Relaxed surfaces of CuMn7Mg8O24 (P-1)

Miller indices refer to the conventional cell with roughly a = 9.9 Å, b = 9.9 Å, c = 9.6 Å, alpha = 105.0°, beta = 75.0°, gamma = 120.0°. A slab's termination, or an adsorbate's site, needn't be the most stable one. Unless it was free, the lattice is the bulk crystal's, which may come from another functional.

A (001) slab with H added as an adsorbate (2 Cu, 1 H, 16 Mg, 14 Mn and 48 O atoms, net moment 41 μB), relaxed in r2SCAN+U with the first 24 atoms held:
81
Lattice="-4.8944 8.5771 0 -9.8889 0 0 0 0 22.7819" pbc="T T F"
Mg -9.874 2.882 6.359
Mg -12.335 7.136 6.396
O -4.323 7.218 6.644
O -1.572 0.242 6.721
O -1.845 2.845 6.747
O -3.984 4.534 6.714
O -11.349 5.544 6.731
O -6.528 0.172 6.8
O -8.924 1.287 6.754
O -4 1.262 6.785
O -6.816 2.787 6.784
O -8.95 4.482 6.779
O -6.395 5.484 6.785
O -9.231 7.097 6.779
Mg -4.934 2.903 7.223
Mg -7.329 7.139 7.19
Mn -9.893 0.023 7.67
Mn -12.329 4.314 7.687
Mn -9.838 8.557 7.732
Mn -2.465 1.426 7.84
Mn -7.393 4.24 7.756
Cu -4.886 5.718 7.849
Mn -7.43 1.415 7.89
Mn -9.854 5.721 7.876
O -3.27 2.94 8.808
O -3.264 5.631 8.836
O -5.734 7.208 8.777
O -8.237 8.558 8.833
O -8.39 0.04 8.877
O -5.736 1.321 8.866
O -0.844 1.291 8.887
O -8.139 2.9 8.914
O -5.847 4.178 8.872
O -10.826 4.366 8.866
O -8.169 5.632 8.859
O -10.54 7.198 8.919
Mg -9.916 2.872 9.844
Mg -12.321 7.165 9.842
Mg -4.92 2.785 9.994
Mg -7.388 7.106 10.002
Mg -2.472 4.298 10.3
Mg -4.939 8.547 10.291
Mg -7.379 4.218 10.453
Mg -9.86 8.493 10.457
O -4.164 1.451 11.432
O -6.474 2.732 11.429
O -11.378 2.962 11.364
O -9.12 4.175 11.401
O -11.538 5.769 11.42
O -6.561 5.796 11.433
O -11.624 8.453 11.393
O -9.127 1.409 11.453
O -4.124 4.146 11.489
O -13.939 7.099 11.47
O -8.894 7.062 11.491
O -6.6 8.409 11.537
Mn -7.44 1.355 12.424
Cu -2.53 1.381 12.354
Mn -9.848 5.637 12.421
Mn -9.919 2.818 12.529
Mn -4.907 5.648 12.472
Mn -4.958 2.765 12.608
Mn -12.322 7.088 12.565
Mn -7.364 6.998 12.656
Mg -4.919 8.531 12.999
Mg -2.466 4.138 13.063
O -1.047 1.544 13.471
O -8.368 2.548 13.53
O -10.479 4.267 13.514
O -8.327 5.71 13.528
O -3.378 5.797 13.508
O -10.753 6.879 13.515
O -12.93 8.542 13.526
O -5.953 1.558 13.578
O -3.423 2.512 13.562
O -5.535 4.244 13.56
O -5.792 6.866 13.582
Mg -7.393 4.11 13.923
Mg -9.907 8.523 13.897
O -8.033 8.249 14.001
H -2.463 0.192 14.451

A (001) slab with H added as an adsorbate (2 Cu, 1 H, 16 Mg, 14 Mn and 48 O atoms, net moment 41 μB), relaxed in r2SCAN+U with the first 24 atoms held:
81
Lattice="-4.8944 8.5771 0 -9.8889 0 0 0 0 22.7819" pbc="T T F"
Mg -9.874 2.882 6.359
Mg -12.335 7.136 6.396
O -4.323 7.218 6.644
O -1.572 0.242 6.721
O -1.845 2.845 6.747
O -3.984 4.534 6.714
O -11.349 5.544 6.731
O -6.528 0.172 6.8
O -8.924 1.287 6.754
O -4 1.262 6.785
O -6.816 2.787 6.784
O -8.95 4.482 6.779
O -6.395 5.484 6.785
O -9.231 7.097 6.779
Mg -4.934 2.903 7.223
Mg -7.329 7.139 7.19
Mn -9.893 0.023 7.67
Mn -12.329 4.314 7.687
Mn -9.838 8.557 7.732
Mn -2.465 1.426 7.84
Mn -7.393 4.24 7.756
Cu -4.886 5.718 7.849
Mn -7.43 1.415 7.89
Mn -9.854 5.721 7.876
O -3.273 2.934 8.823
O -3.258 5.621 8.848
O -5.725 7.205 8.759
O -8.244 8.563 8.836
O -8.378 0.04 8.885
O -5.726 1.33 8.873
O -0.842 1.298 8.886
O -8.136 2.899 8.919
O -5.849 4.178 8.871
O -10.832 4.357 8.887
O -8.173 5.639 8.855
O -10.554 7.202 8.911
Mg -9.905 2.86 9.852
Mg -12.321 7.148 9.868
Mg -4.932 2.814 10.021
Mg -7.355 7.108 9.987
Mg -2.502 4.29 10.312
Mg -9.844 8.565 10.334
Mg -4.908 8.555 10.299
Mg -7.415 4.241 10.462
O -6.48 2.758 11.435
O -9.192 4.204 11.379
O -6.591 5.783 11.411
O -13.923 7.111 11.449
O -6.526 8.36 11.422
O -9.14 1.469 11.46
O -4.219 1.473 11.542
O -11.515 2.904 11.494
O -4.143 4.159 11.539
O -11.588 5.757 11.46
O -8.968 7.155 11.461
O -11.547 8.494 11.464
Cu -2.463 1.43 12.411
Mn -9.878 5.701 12.431
Mn -7.458 1.4 12.458
Mn -4.967 5.7 12.458
Mn -9.904 2.866 12.574
Mn -12.362 7.122 12.599
Mn -7.376 7.129 12.588
Mn -5.061 2.85 12.656
Mg -2.463 4.26 13.073
Mg -9.831 8.562 13.057
Mg -4.983 8.575 13.067
O -8.09 0.018 13.52
O -3.055 0.031 13.535
O -0.975 1.65 13.548
O -8.34 2.65 13.53
O -10.466 4.326 13.543
O -5.678 4.321 13.543
O -8.383 5.9 13.542
O -3.442 5.866 13.533
O -10.778 6.933 13.516
O -5.958 1.574 13.591
O -5.838 6.905 13.558
O -3.523 2.807 13.805
Mg -7.518 4.29 14.002
H -3.586 2.365 14.656

A (001) slab with H added as an adsorbate (2 Cu, 1 H, 16 Mg, 14 Mn and 48 O atoms, net moment 41 μB), relaxed in r2SCAN+U with the first 24 atoms held:
81
Lattice="-4.8944 8.5771 0 -9.8889 0 0 0 0 22.7819" pbc="T T F"
Mg -9.874 2.882 6.359
Mg -12.335 7.136 6.396
O -4.323 7.218 6.644
O -1.572 0.242 6.721
O -1.845 2.845 6.747
O -3.984 4.534 6.714
O -11.349 5.544 6.731
O -6.528 0.172 6.8
O -8.924 1.287 6.754
O -4 1.262 6.785
O -6.816 2.787 6.784
O -8.95 4.482 6.779
O -6.395 5.484 6.785
O -9.231 7.097 6.779
Mg -4.934 2.903 7.223
Mg -7.329 7.139 7.19
Mn -9.893 0.023 7.67
Mn -12.329 4.314 7.687
Mn -9.838 8.557 7.732
Mn -2.465 1.426 7.84
Mn -7.393 4.24 7.756
Cu -4.886 5.718 7.849
Mn -7.43 1.415 7.89
Mn -9.854 5.721 7.876
O -3.268 2.94 8.809
O -3.262 5.627 8.837
O -5.726 7.209 8.773
O -8.234 8.559 8.828
O -8.388 0.044 8.883
O -5.739 1.327 8.855
O -0.84 1.296 8.891
O -8.137 2.902 8.921
O -5.848 4.184 8.863
O -10.83 4.354 8.886
O -8.169 5.633 8.857
O -10.546 7.199 8.915
Mg -12.323 7.159 9.846
Mg -9.907 2.856 9.851
Mg -4.941 2.802 9.985
Mg -7.367 7.111 9.991
Mg -2.468 4.266 10.305
Mg -4.907 8.574 10.302
Mg -9.867 8.527 10.445
Mg -7.384 4.245 10.451
O -4.228 1.514 11.381
O -6.483 2.774 11.434
O -9.165 4.199 11.391
O -11.549 5.765 11.44
O -6.558 5.791 11.427
O -8.9 7.068 11.431
O -11.634 8.484 11.388
O -9.135 1.458 11.508
O -11.427 2.88 11.497
O -4.111 4.178 11.478
O -13.931 7.132 11.475
O -6.53 8.449 11.51
Cu -2.514 1.349 12.409
Mn -7.404 1.397 12.434
Mn -9.856 5.707 12.426
Mn -4.914 5.67 12.463
Mn -4.93 2.781 12.585
Mn -9.83 2.904 12.573
Mn -12.33 7.13 12.572
Mn -7.371 7.088 12.621
Mg -2.468 4.2 13.023
Mg -4.913 8.511 13.042
O -8.025 0.01 13.534
O -8.261 2.688 13.513
O -10.471 4.317 13.54
O -3.379 5.846 13.516
O -10.746 6.938 13.509
O -5.913 1.564 13.56
O -3.386 2.562 13.56
O -5.489 4.267 13.563
O -8.361 5.844 13.559
O -5.812 6.865 13.58
O -7.928 8.505 13.625
O -10.669 1.592 13.715
Mg -9.807 8.554 13.839
Mg -7.338 4.286 13.908
H -10.95 1.874 14.589

A (001) slab with H added as an adsorbate (2 Cu, 1 H, 16 Mg, 14 Mn and 48 O atoms, net moment 39 μB), relaxed in r2SCAN+U with the first 24 atoms held:
81
Lattice="-4.8944 8.5771 0 -9.8889 0 0 0 0 22.7819" pbc="T T F"
Mg -9.874 2.882 6.359
Mg -12.335 7.136 6.396
O -4.323 7.218 6.644
O -1.572 0.242 6.721
O -1.845 2.845 6.747
O -3.984 4.534 6.714
O -11.349 5.544 6.731
O -6.528 0.172 6.8
O -8.924 1.287 6.754
O -4 1.262 6.785
O -6.816 2.787 6.784
O -8.95 4.482 6.779
O -6.395 5.484 6.785
O -9.231 7.097 6.779
Mg -4.934 2.903 7.223
Mg -7.329 7.139 7.19
Mn -9.893 0.023 7.67
Mn -12.329 4.314 7.687
Mn -9.838 8.557 7.732
Mn -2.465 1.426 7.84
Mn -7.393 4.24 7.756
Cu -4.886 5.718 7.849
Mn -7.43 1.415 7.89
Mn -9.854 5.721 7.876
O -3.273 2.944 8.809
O -3.264 5.625 8.836
O -5.727 7.198 8.773
O -8.236 8.563 8.826
O -8.39 0.04 8.877
O -5.744 1.331 8.869
O -0.839 1.293 8.889
O -8.151 2.902 8.916
O -5.85 4.176 8.868
O -10.824 4.358 8.889
O -8.159 5.636 8.857
O -10.539 7.199 8.911
Mg -12.312 7.154 9.831
Mg -9.918 2.851 9.894
Mg -4.935 2.813 10
Mg -7.372 7.126 10.007
Mg -7.391 4.246 10.323
Mg -2.485 4.281 10.316
Mg -4.91 8.569 10.321
Mg -9.873 8.523 10.476
O -4.208 1.529 11.398
O -11.548 5.771 11.426
O -8.891 7.074 11.424
O -4.044 7.071 11.436
O -11.666 8.464 11.365
O -9.132 1.45 11.489
O -11.436 2.921 11.463
O -6.534 2.855 11.528
O -9.041 4.21 11.478
O -4.143 4.169 11.509
O -6.596 5.689 11.503
O -6.532 8.401 11.48
Mn -9.853 5.708 12.438
Mn -4.893 5.725 12.429
Mn -7.446 1.365 12.457
Cu -2.476 1.389 12.45
Mn -4.917 2.715 12.615
Mn -9.892 2.837 12.625
Mn -12.326 7.117 12.557
Mn -7.39 7.117 12.636
Mg -7.462 4.245 13.007
Mg -2.44 4.175 13.055
Mg -0.079 0.013 13.159
O -5.897 1.481 13.542
O -10.466 4.335 13.536
O -3.394 5.817 13.509
O -10.768 6.948 13.505
O -12.954 8.55 13.523
O -10.83 1.663 13.61
O -8.301 2.6 13.553
O -3.461 2.616 13.628
O -5.597 4.272 13.636
O -8.372 5.866 13.565
O -5.786 6.886 13.559
O -7.944 8.516 13.622
Mg -9.796 8.502 14.005
H -5.233 4.394 14.519

A (001) slab with H added as an adsorbate (2 Cu, 1 H, 16 Mg, 14 Mn and 48 O atoms, net moment 39 μB), relaxed in r2SCAN+U with the first 24 atoms held:
81
Lattice="-4.8944 8.5771 0 -9.8889 0 0 0 0 22.7819" pbc="T T F"
Mg -9.874 2.882 6.359
Mg -12.335 7.136 6.396
O -4.323 7.218 6.644
O -1.572 0.242 6.721
O -1.845 2.845 6.747
O -3.984 4.534 6.714
O -11.349 5.544 6.731
O -6.528 0.172 6.8
O -8.924 1.287 6.754
O -4 1.262 6.785
O -6.816 2.787 6.784
O -8.95 4.482 6.779
O -6.395 5.484 6.785
O -9.231 7.097 6.779
Mg -4.934 2.903 7.223
Mg -7.329 7.139 7.19
Mn -9.893 0.023 7.67
Mn -12.329 4.314 7.687
Mn -9.838 8.557 7.732
Mn -2.465 1.426 7.84
Mn -7.393 4.24 7.756
Cu -4.886 5.718 7.849
Mn -7.43 1.415 7.89
Mn -9.854 5.721 7.876
O -3.268 2.94 8.812
O -3.262 5.629 8.838
O -5.726 7.205 8.766
O -8.234 8.558 8.827
O -8.389 0.044 8.881
O -5.735 1.326 8.862
O -0.841 1.295 8.886
O -8.14 2.901 8.92
O -5.847 4.179 8.864
O -10.831 4.358 8.884
O -8.169 5.631 8.856
O -10.546 7.2 8.914
Mg -9.916 2.856 9.842
Mg -12.322 7.163 9.847
Mg -4.931 2.802 10
Mg -7.364 7.105 9.993
Mg -2.477 4.28 10.305
Mg -4.92 8.566 10.29
Mg -7.382 4.232 10.451
Mg -9.863 8.53 10.451
O -4.192 1.504 11.422
O -6.474 2.758 11.433
O -9.166 4.198 11.391
O -11.563 5.773 11.44
O -6.57 5.776 11.428
O -8.914 7.058 11.421
O -11.635 8.49 11.393
O -9.149 1.458 11.495
O -11.441 2.899 11.47
O -4.121 4.179 11.491
O -13.938 7.133 11.469
O -6.54 8.416 11.477
Mn -7.417 1.399 12.435
Cu -2.532 1.378 12.405
Mn -9.866 5.713 12.427
Mn -9.855 2.911 12.548
Mn -4.937 5.678 12.464
Mn -4.942 2.802 12.625
Mn -12.344 7.135 12.573
Mn -7.387 7.096 12.612
Mg -2.486 4.224 13.023
Mg -4.927 8.507 12.996
O -8.049 0.016 13.529
O -8.302 2.675 13.512
O -10.487 4.312 13.531
O -3.4 5.862 13.519
O -10.761 6.939 13.511
O -10.779 1.569 13.631
O -5.935 1.573 13.578
O -3.42 2.617 13.611
O -5.532 4.284 13.565
O -8.379 5.849 13.557
O -5.829 6.878 13.572
O -7.962 8.509 13.604
Mg -7.382 4.278 13.912
Mg -9.831 8.558 13.855
H -1.235 1.833 14.489

A (001) slab (2 Cu, 16 Mg, 14 Mn and 48 O atoms, net moment 40 μB), relaxed in r2SCAN+U with the first 24 atoms held:
80
Lattice="-4.8944 8.5771 0 -9.8889 0 0 0 0 22.7819" pbc="T T F"
Mg -9.874 2.882 6.359
Mg -12.335 7.136 6.396
O -4.323 7.218 6.644
O -1.572 0.242 6.721
O -1.845 2.845 6.747
O -3.984 4.534 6.714
O -11.349 5.544 6.731
O -6.528 0.172 6.8
O -8.924 1.287 6.754
O -4 1.262 6.785
O -6.816 2.787 6.784
O -8.95 4.482 6.779
O -6.395 5.484 6.785
O -9.231 7.097 6.779
Mg -4.934 2.903 7.223
Mg -7.329 7.139 7.19
Mn -9.893 0.023 7.67
Mn -12.329 4.314 7.687
Mn -9.838 8.557 7.732
Mn -2.465 1.426 7.84
Mn -7.393 4.24 7.756
Cu -4.886 5.718 7.849
Mn -7.43 1.415 7.89
Mn -9.854 5.721 7.876
O -3.27 2.94 8.81
O -8.169 5.632 8.85
O -3.266 5.63 8.836
O -5.731 7.211 8.772
O -8.236 8.56 8.829
O -8.39 0.043 8.877
O -5.73 1.323 8.872
O -0.843 1.295 8.886
O -8.137 2.902 8.914
O -5.846 4.18 8.864
O -10.832 4.361 8.88
O -10.546 7.2 8.913
Mg -9.91 2.862 9.842
Mg -12.324 7.163 9.839
Mg -4.921 2.806 9.992
Mg -7.381 7.103 9.985
Mg -2.489 4.294 10.306
Mg -4.922 8.569 10.306
Mg -7.388 4.232 10.452
Mg -9.867 8.512 10.457
O -9.13 1.463 11.444
O -6.466 2.735 11.417
O -11.454 2.916 11.432
O -9.16 4.194 11.384
O -11.568 5.773 11.426
O -6.568 5.799 11.409
O -8.908 7.051 11.415
O -11.647 8.474 11.382
O -4.139 1.47 11.459
O -4.14 4.157 11.485
O -4.066 7.113 11.464
O -6.572 8.459 11.515
Mn -7.444 1.374 12.42
Cu -2.523 1.383 12.442
Mn -9.869 5.684 12.407
Mn -9.907 2.856 12.54
Mn -4.945 5.671 12.456
Mn -4.968 2.783 12.611
Mn -12.355 7.117 12.563
Mn -7.405 7.076 12.621
Mg -2.475 4.196 13.077
Mg -4.975 8.536 13.09
O -1.021 1.611 13.505
O -8.351 2.611 13.517
O -10.48 4.31 13.512
O -5.567 4.254 13.547
O -8.375 5.817 13.543
O -3.41 5.836 13.511
O -10.77 6.928 13.496
O -12.964 8.576 13.516
O -5.95 1.551 13.565
O -3.43 2.57 13.585
O -5.837 6.859 13.571
O -7.982 8.463 13.642
Mg -7.429 4.216 13.921
Mg -9.857 8.538 13.912
